Relaxed crystal structures

Tm2Mo2C3 (C2/m), relaxed in r2SCAN:
{"group": "C2/m", "cell": {"a": 11.532, "b": 3.303, "c": 5.642, "beta": 111.54}, "sites": [["Tm", "4i", 0.389, 0, 0.1722], ["Mo", "4i", 0.1561, 0, 0.3272], ["C", "2a", 0, 0, 0], ["C", "4i", 0.2477, 0, 0.7362]]}

La2Mo2C3 (C2/m), relaxed in r2SCAN:
{"group": "C2/m", "cell": {"a": 12.458, "b": 3.479, "c": 6.007, "beta": 117.25}, "sites": [["La", "4i", 0.397, 0, 0.195], ["Mo", "4i", 0.1625, 0, 0.3183], ["C", "2a", 0, 0, 0], ["C", "4i", 0.2526, 0, 0.7196]]}
